Relaxed structures from a DFT study of AlF3 adsorbed on W(110)

They can include metastable forms and reference structures, such as a clean host or a free molecule. Learned potentials proposed many of the starting structures, and made any amorphous part.

A slab (AlF3W64), relaxed in rev-vdW-DF2 with the first 32 atoms held:
68
Lattice="10.9878 0 0 -3.6626 10.3594 0 0 0 22.5" pbc="T T F"
W 0 0 6
W 2.747 0 6
W 5.494 0 6
W 8.241 0 6
W -0.916 2.59 6
W 1.831 2.59 6
W 4.578 2.59 6
W 7.325 2.59 6
W -1.831 5.18 6
W 0.916 5.18 6
W 3.663 5.18 6
W 6.41 5.18 6
W -2.747 7.769 6
W 0 7.769 6
W 2.747 7.769 6
W 5.494 7.769 6
W 0.916 1.295 8.243
W 3.663 1.295 8.243
W 6.41 1.295 8.243
W 9.156 1.295 8.243
W 0 3.885 8.243
W 2.747 3.885 8.243
W 5.494 3.885 8.243
W 8.241 3.885 8.243
W -0.916 6.475 8.243
W 1.831 6.475 8.243
W 4.578 6.475 8.243
W 7.325 6.475 8.243
W -1.831 9.064 8.243
W 0.916 9.064 8.243
W 3.663 9.064 8.243
W 6.41 9.064 8.243
W 2.748 0.002 10.485
W 5.491 0.002 10.49
W 8.245 0.005 10.489
W 1.82 2.6 10.493
W 4.573 2.592 10.49
W 7.322 2.59 10.489
W 10.069 2.582 10.48
W -1.819 5.176 10.501
W 0.898 5.18 10.5
W 3.66 5.183 10.491
W 6.408 5.181 10.486
W -2.735 7.761 10.493
W 0.006 7.769 10.496
W 2.762 7.785 10.46
W 5.499 7.769 10.484
W -3.662 10.355 10.483
W 0.914 1.28 12.639
W 9.147 1.28 12.643
W 8.219 3.866 12.634
W 1.859 6.5 12.649
W 7.31 6.466 12.647
W 3.654 9.048 12.644
W -1.831 9.083 12.642
W 3.659 1.303 12.659
W 6.404 1.289 12.66
W -0.007 3.85 12.726
W 2.767 3.904 12.661
W 5.49 3.881 12.657
W -0.936 6.513 12.745
W 4.579 6.469 12.662
W 0.92 9.075 12.663
W 6.41 9.057 12.653
F 0.115 3.99 14.894
F -0.879 6.423 14.933
Al 0.739 5.665 15.006
F 1.469 5.912 16.474

A slab (AlF3W64), relaxed in rev-vdW-DF2 with the first 32 atoms held:
68
Lattice="10.9878 0 0 -3.6626 10.3594 0 0 0 22.5" pbc="T T F"
W 0 0 6
W 2.747 0 6
W 5.494 0 6
W 8.241 0 6
W -0.916 2.59 6
W 1.831 2.59 6
W 4.578 2.59 6
W 7.325 2.59 6
W -1.831 5.18 6
W 0.916 5.18 6
W 3.663 5.18 6
W 6.41 5.18 6
W -2.747 7.769 6
W 0 7.769 6
W 2.747 7.769 6
W 5.494 7.769 6
W 0.916 1.295 8.243
W 3.663 1.295 8.243
W 6.41 1.295 8.243
W 9.156 1.295 8.243
W 0 3.885 8.243
W 2.747 3.885 8.243
W 5.494 3.885 8.243
W 8.241 3.885 8.243
W -0.916 6.475 8.243
W 1.831 6.475 8.243
W 4.578 6.475 8.243
W 7.325 6.475 8.243
W -1.831 9.064 8.243
W 0.916 9.064 8.243
W 3.663 9.064 8.243
W 6.41 9.064 8.243
W 2.747 0 10.482
W 8.234 0.005 10.505
W 10.978 0.009 10.495
W -0.914 2.59 10.488
W 1.834 2.589 10.491
W 4.579 2.589 10.485
W 7.34 2.594 10.481
W -1.83 5.185 10.487
W 0.916 5.179 10.491
W 3.664 5.177 10.491
W 6.409 5.18 10.482
W -0.005 7.766 10.487
W 2.747 7.768 10.488
W 5.482 7.775 10.495
W 8.238 7.771 10.482
W 1.832 10.344 10.481
W 0.933 1.305 12.643
W 6.405 1.298 12.643
W 8.236 3.89 12.64
W 4.573 6.454 12.643
W 6.435 9.046 12.623
W 0.909 9.066 12.64
W 3.674 1.295 12.658
W 0.008 3.892 12.652
W 2.749 3.883 12.66
W 5.497 3.874 12.658
W -0.92 6.476 12.652
W 1.827 6.464 12.652
W 7.323 6.47 12.652
W -1.828 9.068 12.652
W 9.166 1.308 12.752
W 3.653 9.049 12.752
Al 7.473 0.544 15.042
F 9.182 1.034 14.954
F 3.911 9.128 14.954
F 6.802 1.021 16.481

A slab (AlF3W64), relaxed in rev-vdW-DF2 with the first 32 atoms held:
68
Lattice="10.9878 0 0 -3.6626 10.3594 0 0 0 22.5" pbc="T T F"
W 0 0 6
W 2.747 0 6
W 5.494 0 6
W 8.241 0 6
W -0.916 2.59 6
W 1.831 2.59 6
W 4.578 2.59 6
W 7.325 2.59 6
W -1.831 5.18 6
W 0.916 5.18 6
W 3.663 5.18 6
W 6.41 5.18 6
W -2.747 7.769 6
W 0 7.769 6
W 2.747 7.769 6
W 5.494 7.769 6
W 0.916 1.295 8.243
W 3.663 1.295 8.243
W 6.41 1.295 8.243
W 9.156 1.295 8.243
W 0 3.885 8.243
W 2.747 3.885 8.243
W 5.494 3.885 8.243
W 8.241 3.885 8.243
W -0.916 6.475 8.243
W 1.831 6.475 8.243
W 4.578 6.475 8.243
W 7.325 6.475 8.243
W -1.831 9.064 8.243
W 0.916 9.064 8.243
W 3.663 9.064 8.243
W 6.41 9.064 8.243
W 2.746 0.001 10.486
W 5.493 0.003 10.489
W 1.827 2.591 10.491
W 4.574 2.594 10.49
W 7.323 2.592 10.49
W 10.063 2.57 10.46
W -1.829 5.174 10.496
W 0.909 5.196 10.5
W 3.649 5.187 10.493
W 6.408 5.178 10.485
W -2.734 7.761 10.492
W 0.008 7.76 10.502
W 2.753 7.775 10.481
W 5.498 7.771 10.483
W -3.661 10.355 10.484
W 4.575 10.354 10.489
W 9.17 1.309 12.645
W -0.013 3.851 12.648
W 4.591 6.481 12.639
W 7.308 6.468 12.642
W -1.828 9.082 12.647
W 0.927 9.091 12.634
W 3.674 9.078 12.643
W 0.921 1.297 12.663
W 3.664 1.3 12.657
W 6.413 1.302 12.66
W 2.736 3.859 12.661
W 5.485 3.885 12.66
W 8.233 3.877 12.663
W -0.958 6.481 12.745
W 1.861 6.493 12.726
W 6.417 9.067 12.653
F 1.772 6.327 14.896
F -0.854 6.458 14.935
Al 0.398 5.184 15.006
F 0.405 4.415 16.474
